Relaxed surfaces of Rh5Ge3 (Pbam)

Miller indices refer to the conventional cell with roughly a = 5.4 Å, b = 10.3 Å, c = 4.0 Å. A slab's termination, or an adsorbate's site, needn't be the most stable one. Unless it was free, the lattice is the bulk crystal's, which may come from another functional.

A (100) slab with H added as an adsorbate (Ge24HRh40), relaxed in r2SCAN with the first 42 atoms held:
65
Lattice="7.886 0 0 0 10.4967 0 0 0 24.3611" pbc="T T F"
Rh 0 2.482 6.066
Rh 3.943 2.482 6.066
Rh 1.972 9.201 6.297
Rh 5.915 9.201 6.297
Ge 1.972 6.755 6.489
Ge 5.915 6.755 6.489
Ge 0 0.079 6.691
Ge 3.943 0.079 6.691
Ge 1.972 3.643 6.782
Ge 5.915 3.643 6.782
Rh 0 5.254 7.166
Rh 3.943 5.254 7.166
Rh 1.972 1.216 7.649
Rh 5.915 1.216 7.649
Rh 0 7.97 7.765
Rh 3.943 7.97 7.765
Rh 0 2.917 8.702
Rh 3.943 2.917 8.702
Ge 1.972 8.999 8.827
Ge 5.915 8.999 8.827
Rh 1.972 6.432 8.919
Rh 5.915 6.432 8.919
Rh 0 10.493 9.38
Rh 3.943 10.493 9.38
Ge 0 5.163 9.664
Ge 3.943 5.163 9.664
Ge 1.972 1.734 9.995
Ge 5.915 1.734 9.995
Rh 0 7.498 10.497
Rh 3.943 7.498 10.497
Rh 1.972 4.141 10.648
Rh 5.915 4.141 10.648
Rh 1.972 9.39 11.213
Rh 5.915 9.39 11.213
Rh 0 2.249 11.365
Rh 3.943 2.249 11.365
Ge 1.972 6.983 11.866
Ge 5.915 6.983 11.866
Ge 0 10.412 12.197
Ge 3.943 10.412 12.197
Rh 0 5.245 12.481
Rh 3.943 5.245 12.481
Rh 1.968 1.185 12.941
Rh 5.918 1.185 12.941
Ge 1.964 3.756 13.039
Ge 5.922 3.756 13.039
Rh 0 8.198 13.099
Rh 3.943 8.163 13.16
Rh 0 2.713 14.114
Rh 3.943 2.719 14.091
Rh 1.963 6.471 14.215
Rh 5.923 6.471 14.215
Rh 0 0.015 14.71
Rh 3.943 10.495 14.691
Ge 1.959 8.886 15.099
Ge 5.927 8.886 15.099
Ge 0 5.341 15.216
Ge 3.943 5.334 15.158
Ge 1.985 1.506 15.372
Ge 5.901 1.506 15.372
Rh 1.974 3.957 15.559
Rh 5.912 3.957 15.559
Rh 0 7.724 15.815
Rh 3.943 7.734 15.798
H 0 7.61 17.396

A (100) slab with H added as an adsorbate (Ge24HRh40), relaxed in r2SCAN with the first 42 atoms held:
65
Lattice="7.886 0 0 0 10.4967 0 0 0 24.3611" pbc="T T F"
Rh 0 2.482 6.066
Rh 3.943 2.482 6.066
Rh 1.972 9.201 6.297
Rh 5.915 9.201 6.297
Ge 1.972 6.755 6.489
Ge 5.915 6.755 6.489
Ge 0 0.079 6.691
Ge 3.943 0.079 6.691
Ge 1.972 3.643 6.782
Ge 5.915 3.643 6.782
Rh 0 5.254 7.166
Rh 3.943 5.254 7.166
Rh 1.972 1.216 7.649
Rh 5.915 1.216 7.649
Rh 0 7.97 7.765
Rh 3.943 7.97 7.765
Rh 0 2.917 8.702
Rh 3.943 2.917 8.702
Ge 1.972 8.999 8.827
Ge 5.915 8.999 8.827
Rh 1.972 6.432 8.919
Rh 5.915 6.432 8.919
Rh 0 10.493 9.38
Rh 3.943 10.493 9.38
Ge 0 5.163 9.664
Ge 3.943 5.163 9.664
Ge 1.972 1.734 9.995
Ge 5.915 1.734 9.995
Rh 0 7.498 10.497
Rh 3.943 7.498 10.497
Rh 1.972 4.141 10.648
Rh 5.915 4.141 10.648
Rh 1.972 9.39 11.213
Rh 5.915 9.39 11.213
Rh 0 2.249 11.365
Rh 3.943 2.249 11.365
Ge 1.972 6.983 11.866
Ge 5.915 6.983 11.866
Ge 0 10.412 12.197
Ge 3.943 10.412 12.197
Rh 0 5.245 12.481
Rh 3.943 5.245 12.481
Rh 5.915 1.199 12.942
Rh 1.972 1.154 12.981
Ge 5.915 3.73 13.021
Ge 1.972 3.763 13.046
Rh 0.058 8.185 13.142
Rh 3.885 8.185 13.142
Rh 0.013 2.735 14.107
Rh 3.93 2.735 14.107
Rh 1.972 6.342 14.155
Rh 5.915 6.584 14.283
Rh 4.02 0.02 14.716
Rh 7.809 0.02 14.716
Ge 1.972 9.064 14.688
Ge 3.946 5.339 15.178
Ge 7.883 5.339 15.178
Ge 5.915 8.815 15.176
Ge 1.972 1.496 15.412
Ge 5.915 1.571 15.38
Rh 5.915 3.997 15.534
Rh 1.972 3.934 15.621
Rh 0.33 7.732 15.841
Rh 3.613 7.732 15.841
H 1.972 7.533 16.594

A (100) slab with H added as an adsorbate (Ge24HRh40), relaxed in r2SCAN with the first 42 atoms held:
65
Lattice="7.886 0 0 0 10.4967 0 0 0 24.3611" pbc="T T F"
Rh 0 2.482 6.066
Rh 3.943 2.482 6.066
Rh 1.972 9.201 6.297
Rh 5.915 9.201 6.297
Ge 1.972 6.755 6.489
Ge 5.915 6.755 6.489
Ge 0 0.079 6.691
Ge 3.943 0.079 6.691
Ge 1.972 3.643 6.782
Ge 5.915 3.643 6.782
Rh 0 5.254 7.166
Rh 3.943 5.254 7.166
Rh 1.972 1.216 7.649
Rh 5.915 1.216 7.649
Rh 0 7.97 7.765
Rh 3.943 7.97 7.765
Rh 0 2.917 8.702
Rh 3.943 2.917 8.702
Ge 1.972 8.999 8.827
Ge 5.915 8.999 8.827
Rh 1.972 6.432 8.919
Rh 5.915 6.432 8.919
Rh 0 10.493 9.38
Rh 3.943 10.493 9.38
Ge 0 5.163 9.664
Ge 3.943 5.163 9.664
Ge 1.972 1.734 9.995
Ge 5.915 1.734 9.995
Rh 0 7.498 10.497
Rh 3.943 7.498 10.497
Rh 1.972 4.141 10.648
Rh 5.915 4.141 10.648
Rh 1.972 9.39 11.213
Rh 5.915 9.39 11.213
Rh 0 2.249 11.365
Rh 3.943 2.249 11.365
Ge 1.972 6.983 11.866
Ge 5.915 6.983 11.866
Ge 0 10.412 12.197
Ge 3.943 10.412 12.197
Rh 0 5.245 12.481
Rh 3.943 5.245 12.481
Rh 1.972 1.177 12.948
Rh 5.914 1.196 12.96
Ge 1.971 3.739 12.979
Ge 5.914 3.74 13.032
Rh 0.064 8.159 13.163
Rh 3.88 8.159 13.163
Rh 0.04 2.758 14.105
Rh 3.903 2.758 14.105
Rh 1.971 6.305 14.217
Rh 5.915 6.49 14.217
Rh 0 0.012 14.709
Rh 3.943 0.012 14.71
Ge 1.971 8.841 14.946
Ge 3.956 5.302 15.219
Ge 7.873 5.303 15.221
Ge 5.914 8.883 15.153
Ge 1.971 1.493 15.385
Ge 5.914 1.476 15.385
Rh 5.914 3.924 15.549
Rh 1.971 3.912 15.749
Rh 0.029 7.715 15.787
Rh 3.914 7.714 15.787
H 1.964 3.216 17.159

A (100) slab with CH3 added as an adsorbate (CGe24H3Rh40), relaxed in r2SCAN with the first 42 atoms held:
68
Lattice="7.886 0 0 0 10.4967 0 0 0 24.3611" pbc="T T F"
Rh 0 2.482 6.066
Rh 3.943 2.482 6.066
Rh 1.972 9.201 6.297
Rh 5.915 9.201 6.297
Ge 1.972 6.755 6.489
Ge 5.915 6.755 6.489
Ge 0 0.079 6.691
Ge 3.943 0.079 6.691
Ge 1.972 3.643 6.782
Ge 5.915 3.643 6.782
Rh 0 5.254 7.166
Rh 3.943 5.254 7.166
Rh 1.972 1.216 7.649
Rh 5.915 1.216 7.649
Rh 0 7.97 7.765
Rh 3.943 7.97 7.765
Rh 0 2.917 8.702
Rh 3.943 2.917 8.702
Ge 1.972 8.999 8.827
Ge 5.915 8.999 8.827
Rh 1.972 6.432 8.919
Rh 5.915 6.432 8.919
Rh 0 10.493 9.38
Rh 3.943 10.493 9.38
Ge 0 5.163 9.664
Ge 3.943 5.163 9.664
Ge 1.972 1.734 9.995
Ge 5.915 1.734 9.995
Rh 0 7.498 10.497
Rh 3.943 7.498 10.497
Rh 1.972 4.141 10.648
Rh 5.915 4.141 10.648
Rh 1.972 9.39 11.213
Rh 5.915 9.39 11.213
Rh 0 2.249 11.365
Rh 3.943 2.249 11.365
Ge 1.972 6.983 11.866
Ge 5.915 6.983 11.866
Ge 0 10.412 12.197
Ge 3.943 10.412 12.197
Rh 0 5.245 12.481
Rh 3.943 5.245 12.481
Rh 1.966 1.181 12.945
Rh 5.92 1.181 12.944
Ge 1.966 3.744 13.032
Ge 5.92 3.743 13.031
Rh 0.004 8.205 13.118
Rh 3.94 8.165 13.15
Rh 0 2.72 14.119
Rh 3.943 2.714 14.088
Rh 1.956 6.471 14.217
Rh 5.928 6.482 14.221
Rh 3.943 0.002 14.689
Rh 7.884 0.019 14.716
Ge 1.937 8.872 15.039
Ge 5.943 8.877 15.063
Ge 7.885 5.313 15.169
Ge 3.943 5.355 15.163
Ge 1.987 1.509 15.375
Ge 5.898 1.51 15.375
Rh 1.987 3.96 15.555
Rh 5.897 3.962 15.553
Rh 3.936 7.755 15.782
Rh 7.883 7.704 15.879
C 7.821 7.538 17.935
H 6.939 6.973 18.239
H 0.837 7.026 18.274
H 7.782 8.549 18.347
